Relaxed surfaces of Zn2PN3 (Cmc21)

Miller indices refer to the conventional cell with roughly a = 9.4 Å, b = 5.5 Å, c = 4.9 Å. A slab's termination, or an adsorbate's site, needn't be the most stable one. Unless it was free, the lattice is the bulk crystal's, which may come from another functional.

A (100) slab with H added as an adsorbate (1 H, 12 N, 4 P and 8 Zn atoms, net moment 1 μB), relaxed in RPBE with the first 12 atoms held:
25
Lattice="5.0215 0 0 0 5.552 0 0 0 21.8182" pbc="T T F"
N 4.527 1.679 5.868
N 2.016 3.873 5.868
Zn 2.6 1.996 5.956
Zn 0.089 3.556 5.956
N 1.649 0.655 7.248
P 4.929 0.889 7.23
P 2.418 4.663 7.23
N 4.16 4.897 7.248
N 4.541 1.662 8.641
N 2.03 3.89 8.641
Zn 2.519 1.912 8.882
Zn 0.008 3.64 8.882
Zn 2.526 4.691 10.423
Zn 0.001 0.9 10.497
N 2.015 1.086 10.67
N 4.553 4.495 10.681
N 4.127 2.153 11.917
P 2.459 1.896 12.023
N 1.654 3.436 12.038
P 4.931 3.593 11.992
N 2.001 1.117 13.401
Zn 2.633 4.833 13.438
N 4.535 4.267 13.477
H 0.03 5.149 13.602
Zn 1.42 2.498 14.653

A (100) slab with H added as an adsorbate (1 H, 12 N, 4 P and 8 Zn atoms, net moment 1 μB), relaxed in RPBE with the first 12 atoms held:
25
Lattice="5.0215 0 0 0 5.552 0 0 0 21.8182" pbc="T T F"
N 4.527 1.679 5.868
N 2.016 3.873 5.868
Zn 2.6 1.996 5.956
Zn 0.089 3.556 5.956
N 1.649 0.655 7.248
P 4.929 0.889 7.23
P 2.418 4.663 7.23
N 4.16 4.897 7.248
N 4.541 1.662 8.641
N 2.03 3.89 8.641
Zn 2.519 1.912 8.882
Zn 0.008 3.64 8.882
Zn 0.009 0.857 10.412
Zn 2.52 4.668 10.488
N 4.541 4.456 10.65
N 2.027 1.084 10.713
P 2.44 1.978 12.011
N 4.164 2.152 12.048
N 1.653 3.457 11.995
P 4.949 3.702 12.061
Zn 0.071 0.752 13.28
N 2.02 1.165 13.433
N 4.542 4.473 13.414
Zn 2.632 4.562 14.062
H 2.195 1.798 14.229

A (100) slab with H added as an adsorbate (1 H, 12 N, 4 P and 8 Zn atoms, net moment 0.1 μB), relaxed in RPBE with the first 12 atoms held:
25
Lattice="5.0215 0 0 0 5.552 0 0 0 21.8182" pbc="T T F"
N 4.527 1.679 5.868
N 2.016 3.873 5.868
Zn 2.6 1.996 5.956
Zn 0.089 3.556 5.956
N 1.649 0.655 7.248
P 4.929 0.889 7.23
P 2.418 4.663 7.23
N 4.16 4.897 7.248
N 4.541 1.662 8.641
N 2.03 3.89 8.641
Zn 2.519 1.912 8.882
Zn 0.008 3.64 8.882
Zn 0.015 0.878 10.442
Zn 2.497 4.662 10.517
N 4.531 4.457 10.647
N 2.045 1.089 10.679
N 4.161 2.14 12.046
N 1.604 3.397 11.978
P 4.935 3.667 12.04
P 2.422 1.902 12.078
Zn 0.181 0.791 13.346
N 4.467 4.553 13.316
N 2.072 1.141 13.461
Zn 2.723 4.783 14.173
H 1.92 4.306 15.4

A (100) slab (12 N, 4 P and 8 Zn atoms), relaxed in RPBE with the first 12 atoms held:
24
Lattice="5.0215 0 0 0 5.552 0 0 0 21.8182" pbc="T T F"
N 4.527 1.679 5.868
N 2.016 3.873 5.868
Zn 2.6 1.996 5.956
Zn 0.089 3.556 5.956
N 1.649 0.655 7.248
P 4.929 0.889 7.23
P 2.418 4.663 7.23
N 4.16 4.897 7.248
N 4.541 1.662 8.641
N 2.03 3.89 8.641
Zn 2.519 1.912 8.882
Zn 0.008 3.64 8.882
Zn 0.01 0.862 10.434
Zn 2.519 4.686 10.436
N 2.031 1.112 10.676
N 4.541 4.437 10.678
P 2.42 1.884 12.088
N 4.162 2.117 12.07
N 1.65 3.429 12.069
P 4.931 3.662 12.089
Zn 0.091 0.776 13.362
N 2.018 1.094 13.45
Zn 2.603 4.77 13.361
N 4.528 4.451 13.452
